Relaxed structures: Fm-3m HfO2(110) on Fm-3m CaO(100)

2 cells of HfO2(110) on 3 of CaO(100), with [1-10] along [011]; the film is strained by +0.9% and −4.9% in the plane and +3.1% along its normal. The learned potential PET-MAD placed the film on the substrate, for up to three pairs of terminations. DFT then relaxed up to 6 Å on each side of the interface, with the rest of the substrate held and the rest of the film rigid, and the same atoms of each slab alone.

The interface (24 Ca, 22 Hf and 68 O atoms), relaxed in r2SCAN+rVV10:
114
Lattice="3.3892 0 0 0 10.1675 0 0 0 51.2" pbc="T T F"
Ca 1.695 1.692 6.805
O 3.389 3.386 6.835
Ca 1.695 5.081 6.805
O 3.389 6.775 6.835
Ca 1.695 8.47 6.805
O 3.389 10.165 6.835
O 1.694 1.694 9.18
Ca 0.001 3.388 9.17
O 1.694 5.084 9.18
Ca 0.001 6.777 9.17
O 1.694 8.473 9.18
Ca 0.001 10.166 9.17
O 0 0 11.562
Ca 1.695 1.695 11.562
O 0 3.389 11.562
Ca 1.695 5.084 11.562
O 0 6.778 11.562
Ca 1.695 8.473 11.562
Ca 0 0 13.959
O 1.695 1.695 13.959
Ca 0 3.389 13.959
O 1.695 5.084 13.959
Ca 0 6.778 13.959
O 1.695 8.473 13.959
O 0 0 16.355
Ca 1.695 1.695 16.355
O 0 3.389 16.355
Ca 1.695 5.084 16.355
O 0 6.778 16.355
Ca 1.695 8.473 16.355
Ca 0 0 18.752
O 1.695 1.695 18.752
Ca 0 3.389 18.752
O 1.695 5.084 18.752
Ca 0 6.778 18.752
O 1.695 8.473 18.752
Ca 1.695 5.078 21.034
O 0 3.339 21.094
O 0 6.833 21.082
Ca 1.695 1.681 21.23
Ca 1.695 8.489 21.206
O 0 10.163 21.316
O 1.695 5.09 23.221
Ca 0.001 3.558 23.45
Ca 0.001 6.624 23.42
O 1.695 1.881 23.823
O 1.695 8.294 23.842
Ca 0.001 10.14 23.94
O 0.001 3.749 25.737
O 0.001 6.449 25.683
O 0.001 1.224 25.882
Hf 1.695 2.377 26.01
Hf 1.695 7.681 26.024
O 0.001 8.966 25.959
Hf 0.001 5.047 27.385
O 1.695 6.202 27.569
O 1.695 1.147 27.732
O 1.695 3.655 27.679
Hf 0.001 10.166 27.654
O 1.695 8.744 27.805
O 0.001 4.429 29.532
O 0.001 1.835 29.64
O 0.001 9.492 29.635
Hf 1.695 2.962 29.687
O 0.001 6.915 29.659
Hf 1.696 8.007 29.753
Hf 0.001 0.366 31.473
O 1.696 1.668 31.473
O 1.695 4.147 31.473
Hf 0.001 5.449 31.473
O 1.696 6.752 31.473
O 1.695 9.231 31.473
O 0.001 1.605 33.31
Hf 1.695 2.908 33.31
O 0.001 4.21 33.31
O 0.001 6.689 33.31
Hf 1.695 7.991 33.31
O 0.001 9.294 33.31
Hf 0.001 0.366 35.146
O 1.696 1.668 35.146
O 1.695 4.147 35.146
Hf 0.001 5.449 35.146
O 1.696 6.752 35.146
O 1.695 9.231 35.146
O 0.001 1.605 36.983
Hf 1.695 2.908 36.983
O 0.001 4.21 36.983
O 0.001 6.689 36.983
Hf 1.695 7.991 36.983
O 0.001 9.294 36.983
Hf 0.001 0.366 38.819
O 1.696 1.668 38.819
O 1.695 4.147 38.819
Hf 0.001 5.449 38.819
O 1.696 6.752 38.819
O 1.695 9.231 38.819
Hf 1.696 2.907 40.581
Hf 1.696 7.99 40.581
O 0.002 1.609 40.657
O 0.002 4.205 40.657
O 0.002 6.693 40.657
O 0.002 9.289 40.657
O 1.697 1.647 42.497
O 1.697 4.158 42.497
O 1.697 6.731 42.497
O 1.697 9.242 42.497
Hf 0.003 0.362 42.693
Hf 0.003 5.446 42.693
Hf 1.697 2.903 44.104
Hf 1.697 7.987 44.104
O 0.002 1.66 44.393
O 0.002 4.148 44.391
O 0.002 6.744 44.393
O 0.002 9.232 44.391

The strained slab of Fm-3m HfO2(110) alone (22 Hf and 44 O atoms), relaxed in r2SCAN+rVV10:
66
Lattice="3.3892 0 0 0 10.1675 0 0 0 32" pbc="T T F"
O 0.002 4.827 6.663
O 0.002 9.911 6.663
O 0.002 2.365 6.755
O 0.002 7.448 6.755
Hf 1.696 3.652 7.05
Hf 1.696 8.736 7.05
Hf 0.002 1.054 8.335
Hf 0.002 6.138 8.335
O 1.696 4.978 8.581
O 1.696 10.062 8.581
O 1.696 2.429 8.682
O 1.696 7.512 8.682
O 0.001 1.472 10.5
O 0.001 6.556 10.501
Hf 1.696 2.921 10.723
O 0.001 4.042 10.653
Hf 1.696 8.005 10.724
O 0.001 9.125 10.653
Hf 0.001 0.392 12.434
O 1.696 1.694 12.434
O 1.695 4.173 12.434
Hf 0.001 5.476 12.434
O 1.696 6.778 12.434
O 1.695 9.257 12.434
O 0.001 1.631 14.271
Hf 1.695 2.934 14.271
O 0.001 4.236 14.27
O 0.001 6.715 14.271
Hf 1.695 8.017 14.271
O 0.001 9.32 14.27
Hf 0.001 0.392 16.107
O 1.696 1.694 16.107
O 1.695 4.173 16.107
Hf 0.001 5.476 16.107
O 1.696 6.778 16.107
O 1.695 9.257 16.107
O 0.001 1.631 17.944
Hf 1.695 2.934 17.944
O 0.001 4.236 17.943
O 0.001 6.715 17.944
Hf 1.695 8.017 17.944
O 0.001 9.32 17.943
Hf 0.001 0.392 19.78
O 1.696 1.694 19.78
O 1.695 4.173 19.78
Hf 0.001 5.476 19.78
O 1.696 6.778 19.78
O 1.695 9.257 19.78
Hf 1.696 2.933 21.542
Hf 1.696 8.016 21.542
O 0.002 1.636 21.617
O 0.002 4.231 21.617
O 0.002 6.719 21.617
O 0.002 9.315 21.617
O 1.697 1.673 23.458
O 1.697 4.184 23.458
O 1.697 6.757 23.458
O 1.697 9.268 23.458
Hf 0.003 0.388 23.653
Hf 0.003 5.472 23.653
Hf 1.697 2.929 25.064
Hf 1.697 8.013 25.064
O 0.002 1.686 25.354
O 0.002 4.174 25.352
O 0.002 6.77 25.354
O 0.002 9.258 25.352
